Relaxed surfaces of LiPrSi2O6 (C2/c)

Miller indices refer to the conventional cell with roughly a = 9.9 Å, b = 9.1 Å, c = 5.3 Å, beta = 105.5°. A slab's termination, or an adsorbate's site, needn't be the most stable one. Unless it was free, the lattice is the bulk crystal's, which may come from another functional.

A (11-1) slab (6 Li, 36 O, 6 Pr and 12 Si atoms), relaxed in r2SCAN with the first 22 atoms held:
60
Lattice="6.8079 0 0 -0.5143 7.7204 0 0 0 28.5312" pbc="T T F"
Si 3.393 7.472 11.948
Si 1.924 2.795 12.182
O 0.777 1.768 12.564
O 1.45 4.39 12.563
Li 5.614 2.287 12.845
O 3.322 2.64 12.925
O -0.236 6.415 12.997
Si 0.268 5.021 13.572
O 3.14 7.347 13.602
O 5.971 3.96 13.983
Pr 3.744 4.687 14.087
Pr 1.112 0.407 14.444
O 5.692 1.135 14.548
O 1.201 5.468 14.93
Si 4.587 0.074 14.959
O 4.577 6.4 15.535
O 1.533 2.455 15.606
Li 6.049 2.808 15.686
O 3.405 0.705 15.968
O 4.078 3.327 15.968
Si 2.931 2.299 16.35
Si 0.948 5.343 16.583
O 1.532 6.651 8.34
O 2.565 1.553 8.542
O 0.442 3.418 8.611
O 4.579 0.104 8.691
Li 5.842 7.286 8.678
Si 2.513 7.719 8.942
Si 1.238 2.187 9.25
O 3.825 4.607 9.514
O 0.179 1.084 9.633
Pr 4.931 2.356 9.557
Pr 1.258 5.146 10.011
O 5.991 6.201 10.135
O 2.045 2.849 10.564
Si 4.864 5.162 10.611
O 2.235 7.511 10.735
O 5.676 3.875 11.195
Li 6.771 0.124 11.313
O 4.968 0.869 11.575
O 3.929 5.89 11.807
O 0.412 6.925 16.725
O -0.113 4.226 16.956
Li 4.892 4.971 17.219
O 5.987 1.22 17.336
O 2.106 5.305 17.796
Si 6.284 7.653 17.92
O 2.81 2.246 17.967
O 5.158 6.615 18.396
Pr 3.082 7.669 18.521
O 4.677 4.011 18.898
O 1.03 0.488 19.017
Pr -0.076 2.739 18.974
Si 3.617 2.908 19.281
Si 1.827 5.096 19.589
O 0.277 4.991 19.84
O 4.413 1.677 19.921
Li 5.307 5.529 19.854
O 2.29 3.542 19.989
O 2.809 6.165 20.192

A (111) slab (6 Li, 36 O, 6 Pr and 12 Si atoms), relaxed in r2SCAN with the first 20 atoms held:
60
Lattice="6.8079 0 0 -1.4384 9.1863 0 0 0 26.0678" pbc="T T F"
Si 2.926 1.884 11.542
O 4.324 2.64 11.479
O 0.304 7.326 11.539
Li -0.191 2.665 11.84
O 3.18 0.263 11.895
O 1.779 2.543 12.418
O -0.113 4.626 12.457
O 4.408 6.11 12.463
Si 0.809 8.277 12.711
Pr 4.284 8.865 12.884
Pr 2.114 4.734 13.184
Si 5.589 5.323 13.356
O 1.99 7.49 13.605
O -0.297 8.974 13.611
O 6.057 1.87 13.65
Li 1.22 1.748 14.228
O 4.657 4.15 14.173
Si 4.91 2.53 14.525
O -0.714 6.273 14.528
O 3.512 1.773 14.589
O 0.311 2.068 8.101
O 3.321 6.426 8.325
Li 5.305 6.498 8.386
O 2.445 3.823 8.528
O 0.774 6.037 8.818
O 4.696 0.396 8.932
Si 2.25 5.421 8.902
O -1.039 8.298 8.878
Si 1.313 2.728 9.134
Pr 5.117 2.794 9.243
Pr 1.214 8.286 9.462
Si 4.559 8.968 9.681
O 2.365 1.694 9.943
O 5.13 5.288 9.961
O 0.361 3.5 10.167
Li 0.078 5.347 10.604
O 2.576 5.432 10.654
O 3.868 7.726 10.664
Si 4.075 6.101 10.794
O 6.408 0.791 10.884
O 1.428 3.623 15.184
Si 2.323 7.499 15.274
O 2.53 5.873 15.404
O 3.822 8.167 15.414
Li -0.488 8.253 15.464
O 0.667 0.913 15.901
O 5.472 2.719 16.125
O 1.268 8.312 16.107
Si 1.839 4.632 16.387
Pr 5.184 5.313 16.606
Pr 2.72 1.619 16.825
Si 6.523 1.686 16.934
O 3.141 4.017 17.136
O 0.629 5.302 17.189
O -1.183 7.563 17.249
Si 4.148 8.178 17.166
O 5.391 0.59 17.54
Li 1.093 7.101 17.682
O 3.077 7.174 17.743
O 0.717 2.346 17.967

A (001) slab (6 Li, 36 O, 6 Pr and 12 Si atoms), relaxed in r2SCAN with the first 24 atoms held:
60
Lattice="6.8079 0 0 -0.4621 6.7922 0 0 0 30.7751" pbc="T T F"
O 2.756 4.914 12.186
O 6.095 0.426 12.783
O 4.156 2.717 12.989
O 0.225 5.021 13.586
O 2.719 0.743 13.847
Si 5.886 6.051 13.961
Pr -0.109 2.766 14.137
Li 2.196 5.234 14.137
Si 3.223 2.179 14.313
O 4.489 5.451 14.426
O 2.118 3.253 14.687
O 0.015 0.226 15.285
O 4.405 2.005 15.491
O 1.84 5.77 16.088
O 6.277 3.573 16.349
Si 1.196 0.053 16.463
Li 1.761 3.79 16.638
Pr 4.067 6.257 16.638
Si 4.879 2.972 16.814
O 1.7 1.488 16.928
O 3.732 4.002 17.189
O -0.199 6.306 17.786
O 5.133 1.805 17.992
O 1.202 4.109 18.589
O 4.948 1.832 7.979
O 5.492 6.03 8.274
Si 4.982 0.434 8.749
Pr 5.652 3.815 8.852
Li 1.17 6.698 9.028
O 1.018 1.734 9.181
O 3.083 6.669 9.258
O 0.954 4.287 9.782
Si 1.5 2.849 10.165
O 5.547 0.918 10.374
O 3.085 2.791 10.64
O 5.179 4.331 11.135
O 0.769 6.646 11.092
Si 0.056 0.873 11.306
Pr 3.514 0.298 11.568
Li 0.443 4.895 11.555
O 0.665 2.389 11.665
Si 3.812 3.806 11.761
Si 0.145 5.217 19.014
O 3.293 6.635 19.111
Pr 0.906 1.934 19.207
Li 3.515 4.128 19.221
Si 4.364 1.359 19.469
O 5.586 4.692 19.64
O 3.188 2.378 19.683
O 0.872 6.232 20.135
O 5.681 1.313 20.402
Si 2.458 6.174 20.61
O 3.004 4.736 20.993
O 0.875 2.355 21.517
O 3.401 0.498 21.595
Li 2.787 2.326 21.748
Pr 5.113 5.208 21.923
Si 6.245 1.797 22.026
O 5.274 2.993 22.501
O 6.28 0.399 22.796
